Relaxed crystal structures

Dy2MgS4 (Cmc21), relaxed in r2SCAN:
{"group": "Cmc2_1", "cell": {"a": 3.775, "b": 12.466, "c": 12.834}, "sites": [["Dy", "4a", 0, 0.3811, 0.235], ["Dy", "4a", 0, 0.1387, 0.4375], ["Mg", "4a", 0, 0.1248, 0.0741], ["S", "4a", 0, 0.0363, 0.2526], ["S", "4a", 0, 0.2398, 0.6244], ["S", "4a", 0, 0.2099, 0.8847], ["S", "4a", 0, 0.4865, 0.0254]]}

Dy2MgS4 (Cmc21), relaxed in PBEsol:
{"group": "Cmc2_1", "cell": {"a": 3.745, "b": 12.342, "c": 12.707}, "sites": [["Dy", "4a", 0, 0.3808, 0.235], ["Dy", "4a", 0, 0.1389, 0.437], ["Mg", "4a", 0, 0.1252, 0.0731], ["S", "4a", 0, 0.0366, 0.2521], ["S", "4a", 0, 0.2396, 0.6246], ["S", "4a", 0, 0.2095, 0.8832], ["S", "4a", 0, 0.4859, 0.0259]]}

Dy2MgS4 (Fd-3m), relaxed in PBEsol:
{"group": "Fd-3m", "origin": 2, "cell": {"a": 11.048}, "sites": [["Dy", "16c", 0, 0, 0], ["Mg", "8b", 0.375, 0.375, 0.375], ["S", "32e", 0.2452, 0.2452, 0.2452]]}

Dy2MgS4 (Pbam), relaxed in r2SCAN:
{"group": "Pbam", "cell": {"a": 6.778, "b": 11.114, "c": 3.962}, "sites": [["Dy", "4h", 0.0903, 0.3242, 0.5], ["Mg", "2a", 0, 0, 0], ["S", "4h", 0.2494, 0.0484, 0.5], ["S", "4g", 0.3736, 0.2911, 0]]}

Dy2MgS4 (I-42d), relaxed in r2SCAN:
{"group": "I-42d", "cell": {"a": 8.203, "c": 8.492}, "sites": [["Dy", "8d", 0.3596, 0.25, 0.125], ["Mg", "4a", 0, 0, 0], ["S", "16e", 0.0655, 0.3003, 0.935]]}

Dy2MgS4 (C2/m), relaxed in r2SCAN:
{"group": "C2/m", "cell": {"a": 12.53, "b": 3.798, "c": 12.773, "beta": 92.17}, "sites": [["Dy", "4i", 0.613, 0, 0.2137], ["Dy", "4i", 0.8648, 0, 0.4215], ["Mg", "4i", 0.8696, 0, 0.0602], ["S", "4i", 0.9606, 0, 0.2395], ["S", "4i", 0.7829, 0, 0.6254], ["S", "4i", 0.7723, 0, 0.8867], ["S", "2b", 0, 0.5, 0], ["S", "2d", 0, 0.5, 0.5]]}
